Relaxed surfaces of Y3Hf2N5 (R-3m)

Miller indices refer to the conventional cell with roughly a = 3.3 Å, c = 41.3 Å. A slab's termination, or an adsorbate's site, needn't be the most stable one. Unless it was free, the lattice is the bulk crystal's, which may come from another functional.

A (1 0 -1 10) slab (10 Hf, 25 N and 15 Y atoms), relaxed in r2SCAN:
50
Lattice="3.3264 0 0 0 16.7922 0 0 0 24.9654" pbc="T T F"
Y 1.663 8.609 7.735
N 0 10.311 7.694
Y 1.663 12.047 7.696
N 0 13.939 7.744
Y 1.663 1.962 7.829
N 0 3.768 7.804
N 0 0.199 7.883
N 0 6.812 7.874
Hf 1.663 5.281 7.983
Hf 1.663 15.442 7.958
N 1.663 5.387 10.043
N 1.663 12.001 10.007
N 1.663 15.503 10.028
N 1.663 8.502 10.103
Y 0 10.289 10.096
Y 0 13.678 10.135
Hf 0 0.32 10.188
N 1.663 1.834 10.176
Y 0 3.575 10.219
Hf 0 6.984 10.167
N 0 0.36 12.437
N 0 7.04 12.357
Hf 1.663 1.915 12.493
Y 1.663 5.261 12.483
Hf 1.663 8.606 12.472
N 0 10.162 12.528
Y 1.663 11.935 12.485
N 0 13.657 12.483
Y 1.663 15.378 12.48
N 0 3.481 12.609
Y 0 6.947 14.746
Hf 0 3.537 14.798
N 1.663 8.687 14.789
Hf 0 10.201 14.777
Y 0 13.635 14.83
Y 0 0.232 14.869
N 1.663 2.019 14.862
N 1.663 5.134 14.922
N 1.663 11.811 14.938
N 1.663 15.312 14.958
Hf 1.663 5.241 16.982
Hf 1.663 11.871 17.008
N 0 3.709 17.092
Y 1.663 8.559 17.136
N 0 10.323 17.082
Y 1.663 1.912 17.23
N 0 6.753 17.161
N 0 13.374 17.221
N 0 0.21 17.271
Y 1.663 15.267 17.269

A (1 0 -1 10) slab with Hf2N4Y4 beyond the crystal's formula (18 Hf, 44 N and 28 Y atoms), relaxed in r2SCAN:
90
Lattice="3.3264 0 0 0 33.5843 0 0 0 24.9654" pbc="T T F"
Y 1.663 12.345 7.556
Y 1.663 1.712 7.749
N 0 14.029 7.683
N 0 27.086 7.741
Y 1.663 18.799 7.815
N 0 20.599 7.796
Y 1.663 25.41 7.756
Y 1.663 28.824 7.751
N 0 30.632 7.817
N 0 0.068 7.922
Hf 1.663 15.547 7.94
N 0 17.076 7.865
N 0 23.623 7.884
Hf 1.663 22.101 7.982
Hf 1.663 32.131 8.033
N 1.663 11.969 9.873
Y 0 3.716 10.035
Y 0 10.186 10.001
N 1.663 15.541 10.004
N 1.663 22.191 10.044
N 1.663 1.836 10.127
Y 0 13.675 10.071
N 1.663 25.296 10.129
Y 0 27.07 10.14
N 1.663 28.772 10.071
N 1.663 32.256 10.099
Hf 0 0.314 10.188
N 1.663 5.484 10.153
Hf 0 17.145 10.174
N 1.663 18.652 10.166
Y 0 20.394 10.215
Hf 0 23.775 10.18
Y 0 30.447 10.222
Hf 0 6.976 10.349
N 1.663 8.474 10.278
Hf 1.663 1.89 12.404
Y 1.663 11.925 12.406
N 0 13.655 12.415
Y 1.663 15.383 12.416
N 0 17.167 12.41
N 0 23.824 12.366
N 0 0.366 12.499
N 0 3.486 12.511
Y 1.663 5.261 12.483
N 0 7.035 12.454
N 0 10.155 12.467
Hf 1.663 18.721 12.473
Y 1.663 22.053 12.483
Hf 1.663 25.384 12.493
Y 1.663 28.723 12.549
Hf 1.663 8.631 12.561
N 0 20.282 12.599
N 0 26.939 12.556
N 0 30.451 12.55
Y 1.663 32.181 12.559
Hf 0 3.545 14.616
N 1.663 2.047 14.687
Y 0 13.659 14.744
N 1.663 5.037 14.813
N 1.663 8.686 14.839
Hf 0 10.207 14.778
Y 0 17.036 14.826
N 1.663 18.81 14.837
Hf 0 20.33 14.786
Y 0 23.711 14.75
N 1.663 25.453 14.8
Hf 0 26.96 14.791
Y 0 6.805 14.93
N 1.663 11.85 14.866
N 1.663 15.334 14.894
N 1.663 21.915 14.921
Y 0 30.431 14.894
Y 0 0.335 14.965
N 1.663 28.565 14.961
N 1.663 32.136 15.093
Hf 1.663 11.975 16.932
N 0 10.454 17.044
Hf 1.663 22.005 16.984
Hf 1.663 28.558 17.025
N 0 13.473 17.148
N 0 20.482 17.082
N 0 27.029 17.1
Y 1.663 8.81 17.216
Y 1.663 15.282 17.214
N 0 17.02 17.224
Y 1.663 18.696 17.209
N 0 23.506 17.169
Y 1.663 25.306 17.15
N 0 30.077 17.283
Y 1.663 31.761 17.41

A (1 0 -1 10) slab with Hf2N3Y3 beyond the crystal's formula (20 Hf, 48 N and 30 Y atoms), relaxed in r2SCAN:
98
Lattice="3.3264 0 0 0 33.5843 0 0 0 24.9654" pbc="T T F"
Y 1.663 11.802 7.536
N 0 10.218 7.59
Y 1.663 8.457 7.697
N 0 3.677 7.834
N 0 6.713 7.839
Hf 1.663 15.673 7.849
N 0 17.042 7.78
Y 1.663 18.88 7.793
N 0 20.666 7.77
Y 1.663 25.457 7.787
N 0 27.147 7.785
Y 1.663 28.87 7.806
Y 1.663 1.908 7.891
N 0 23.689 7.908
N 0 30.716 7.873
N 0 0.16 7.988
Hf 1.663 5.197 7.985
Hf 1.663 22.142 7.983
Hf 1.663 32.21 8.082
N 1.663 11.962 9.856
N 1.663 15.564 9.928
Y 0 10.243 10.011
Y 0 13.683 9.966
N 1.663 5.34 10.052
Hf 0 6.933 10.134
N 1.663 8.452 10.057
Hf 0 17.147 10.114
N 1.663 18.688 10.148
N 1.663 22.217 10.056
N 1.663 28.806 10.124
Y 0 20.406 10.183
Hf 0 23.81 10.193
N 1.663 25.319 10.167
Y 0 27.107 10.188
N 1.663 32.284 10.154
Hf 0 0.295 10.298
N 1.663 1.806 10.254
Y 0 3.543 10.254
Y 0 30.471 10.283
N 0 7.038 12.329
Y 1.663 11.943 12.331
N 0 13.658 12.314
Y 1.663 15.384 12.335
Hf 1.663 8.597 12.388
N 0 10.159 12.437
N 0 17.161 12.365
Hf 1.663 18.709 12.423
N 0 23.835 12.387
N 0 0.362 12.529
Y 1.663 5.261 12.483
Y 1.663 22.053 12.483
Hf 1.663 25.397 12.542
Hf 1.663 1.925 12.577
N 0 3.483 12.636
N 0 20.271 12.578
N 0 26.945 12.601
Y 1.663 28.722 12.63
Y 1.663 32.163 12.635
N 0 30.447 12.652
Y 0 6.978 14.712
N 1.663 8.715 14.711
Hf 0 10.226 14.667
Y 0 13.635 14.682
Hf 0 3.588 14.831
N 1.663 11.822 14.812
N 1.663 15.3 14.842
Y 0 16.999 14.777
N 1.663 18.786 14.798
Hf 0 20.296 14.772
Y 0 23.7 14.782
N 1.663 25.418 14.817
N 1.663 2.069 14.908
N 1.663 5.182 14.914
N 1.663 21.889 14.91
Hf 0 26.959 14.852
Y 0 0.278 14.955
N 1.663 28.542 15.037
Y 0 30.423 15
N 1.663 32.144 15.109
Hf 1.663 11.895 16.884
Hf 1.663 5.324 16.98
N 0 10.361 16.978
Hf 1.663 21.964 16.983
N 0 3.808 17.126
N 0 6.844 17.132
Y 1.663 8.614 17.075
N 0 13.389 17.093
N 0 20.416 17.058
Hf 1.663 28.433 17.116
Y 1.663 15.236 17.159
N 0 16.958 17.18
Y 1.663 18.649 17.178
N 0 23.44 17.195
Y 1.663 25.226 17.172
N 0 27.063 17.185
Y 1.663 2.064 17.269
N 0 0.303 17.375
Y 1.663 32.303 17.429

A (1 0 -1 10) slab with Hf2N4Y4 beyond the crystal's formula (10 Hf, 24 N and 16 Y atoms), relaxed in r2SCAN:
50
Lattice="3.3264 0 0 0 16.7922 0 0 0 27.3287" pbc="T T F"
Y 1.663 12.281 7.593
Y 1.663 1.777 7.726
N 0 13.923 7.736
N 0 0.159 7.892
Hf 1.663 15.438 7.995
Y 0 10.182 9.99
N 1.663 11.944 9.955
Y 0 3.724 10.069
Y 0 13.634 10.124
N 1.663 15.504 10.063
Hf 0 0.348 10.162
N 1.663 1.854 10.156
N 1.663 5.477 10.176
Hf 0 6.951 10.345
N 1.663 8.477 10.289
N 0 0.377 12.414
Hf 1.663 1.934 12.426
N 0 7.037 12.409
N 0 3.473 12.515
Y 1.663 5.224 12.534
Hf 1.663 8.649 12.524
N 0 10.144 12.516
Y 1.663 11.915 12.466
N 0 13.63 12.481
Y 1.663 15.36 12.474
N 1.663 2.024 14.813
Hf 0 3.52 14.805
Y 0 6.945 14.794
N 1.663 8.695 14.814
N 1.663 15.331 14.847
Y 0 0.253 14.863
N 1.663 5.131 14.92
Hf 0 10.235 14.903
N 1.663 11.792 14.915
Y 0 13.6 14.855
N 0 3.692 17.04
Hf 1.663 5.217 16.983
N 0 6.692 17.152
N 0 10.315 17.173
Hf 1.663 11.821 17.166
Y 1.663 15.327 17.205
Y 1.663 1.987 17.338
Y 1.663 8.445 17.26
N 0 13.457 17.266
N 0 0.225 17.373
Hf 0 13.522 19.334
N 1.663 12.01 19.437
Y 0 10.391 19.603
N 1.663 15.038 19.593
Y 0 16.679 19.735
